Relaxed crystal structures

YBi2O4Cl (P4/mmm), relaxed in r2SCAN+U:
{"group": "P4/mmm", "cell": {"a": 3.86, "c": 8.981}, "sites": [["Y", "1a", 0, 0, 0], ["Bi", "2h", 0.5, 0.5, 0.2773], ["O", "4i", 0, 0.5, 0.1538], ["Cl", "1b", 0, 0, 0.5]]}

YBi3O6 (Ia-3), relaxed in r2SCAN+U:
{"group": "Ia-3", "cell": {"a": 10.972}, "sites": [["Y", "8b", 0.25, 0.25, 0.25], ["Bi", "24d", 0.9727, 0, 0.25], ["O", "48e", 0.3922, 0.1591, 0.3752]]}

YBi3O6 (P2/c), relaxed in r2SCAN+U:
{"group": "P2/c", "cell": {"a": 11.418, "b": 5.486, "c": 5.541, "beta": 96.1}, "sites": [["Y", "2e", 0, 0.2628, 0.25], ["Bi", "2f", 0.5, 0.1754, 0.25], ["Bi", "4g", 0.2188, 0.76, 0.29], ["O", "4g", 0.1217, 0.0048, 0.0338], ["O", "4g", 0.121, 0.5083, 0.0304], ["O", "4g", 0.3895, 0.9279, 0.0481]]}

YBi2SbO6 (P2/c), relaxed in r2SCAN+U:
{"group": "P2/c", "cell": {"a": 11.372, "b": 5.494, "c": 5.48, "beta": 95.75}, "sites": [["Y", "2e", 0, 0.26, 0.25], ["Sb", "2f", 0.5, 0.1588, 0.25], ["Bi", "4g", 0.2202, 0.7568, 0.2902], ["O", "4g", 0.1227, 0.0034, 0.0312], ["O", "4g", 0.1214, 0.5059, 0.0272], ["O", "4g", 0.3944, 0.9365, 0.0416]]}

Pb2Y2Bi4O11 (P1), relaxed in r2SCAN+U:
{"group": "P1", "cell": {"a": 11.181, "b": 5.5, "c": 5.5, "alpha": 89.88, "beta": 93.77, "gamma": 91.88}, "sites": [["Y", "1a", 0, 0.26, 0.25], ["Y", "1a", 0.0012, 0.7362, 0.7344], ["Pb", "1a", 0.4983, 0.1815, 0.2297], ["Pb", "1a", 0.5208, 0.747, 0.8081], ["Bi", "1a", 0.2233, 0.7614, 0.2647], ["Bi", "1a", 0.7796, 0.7447, 0.2193], ["Bi", "1a", 0.7765, 0.2233, 0.7312], ["Bi", "1a", 0.2275, 0.2425, 0.7805], ["O", "1a", 0.1248, 0.0136, 0.0191], ["O", "1a", 0.8781, -0.0078, 0.4694], ["O", "1a", 0.8808, 0.9814, 0.9684], ["O", "1a", 0.1292, 1.0078, 0.5176], ["O", "1a", 0.1282, 0.5129, 0.0084], ["O", "1a", 0.8812, 0.4999, 0.472], ["O", "1a", 0.8774, 0.481, 0.9726], ["O", "1a", 0.1252, 0.5085, 0.501], ["O", "1a", 0.3762, 0.9662, -0.0536], ["O", "1a", 0.6324, 0.0601, 0.9888], ["O", "1a", 0.5543, 0.8776, 0.451]]}

Y2Hf2O7 (Fd-3m), relaxed in r2SCAN+U:
{"group": "Fd-3m", "origin": 2, "cell": {"a": 10.457}, "sites": [["Y", "16d", 0.5, 0.5, 0.5], ["Hf", "16c", 0, 0, 0], ["O", "48f", 0.3383, 0.125, 0.125], ["O", "8b", 0.375, 0.375, 0.375]]}

YBi3O6 (P21/c), relaxed in r2SCAN+U:
{"group": "P2_1/c", "cell": {"a": 25.156, "b": 5.437, "c": 5.486, "beta": 103.16}, "sites": [["Y", "4e", 0.0467, 0.5014, 0.2988], ["Bi", "4e", 0.1549, -0.0013, 0.4107], ["Bi", "4e", 0.3054, 0.4372, 0.1313], ["Bi", "4e", 0.4353, 0.0502, 0.2451], ["O", "4e", 0.0005, 0.2499, 0.0031], ["O", "4e", 0.1156, 0.2408, 0.1096], ["O", "4e", 0.1142, 0.7414, 0.1272], ["O", "4e", 0.2717, 0.1207, -0.0533], ["O", "4e", 0.3722, 0.2566, 0.3743], ["O", "4e", 0.4719, 0.3629, 0.1335]]}

YBi3O6 (P-1), relaxed in r2SCAN+U:
{"group": "P-1", "cell": {"a": 7.781, "b": 7.82, "c": 9.433, "alpha": 90.6, "beta": 101.38, "gamma": 117.24}, "sites": [["Bi", "1a", 0, 0, 0], ["Y", "1d", 0.5, 0, 0], ["Y", "1c", 0, 0.5, 0], ["Y", "1e", 0.5, 0.5, 0], ["Bi", "2i", 0.7683, 0.3757, 0.3139], ["Bi", "2i", 0.2802, 0.8719, 0.3246], ["Bi", "2i", 0.2731, 0.401, 0.3176], ["Bi", "2i", 0.7478, 0.8739, 0.3184], ["O", "2i", 0.7033, 0.3362, 0.0907], ["O", "2i", 0.214, 0.3754, 0.0898], ["O", "2i", 0.6654, 0.8257, 0.0918], ["O", "2i", 0.2023, 0.8486, 0.0954], ["O", "2i", 0.039, 0.0831, 0.2598], ["O", "2i", 0.594, 0.5229, 0.2672], ["O", "2i", 0.0716, 0.5486, 0.2653], ["O", "2i", 0.5821, 0.0531, 0.2689], ["O", "2i", 0.4548, 0.7348, 0.3991]]}

YBi3O6 (I-42m), relaxed in r2SCAN+U:
{"group": "I-42m", "cell": {"a": 11.019, "c": 11.168}, "sites": [["Y", "8g", 0.2482, 0, 0.5], ["Bi", "4d", 0, 0.5, 0.25], ["Bi", "4e", 0, 0, 0.2844], ["Bi", "8f", 0.2791, 0, 0], ["Bi", "8i", 0.2597, 0.2597, 0.2609], ["O", "8i", 0.1374, 0.1374, 0.3468], ["O", "16j", 0.3417, 0.1373, 0.137], ["O", "8i", 0.1049, 0.1049, 0.6013], ["O", "16j", 0.6065, 0.1089, 0.1007]]}
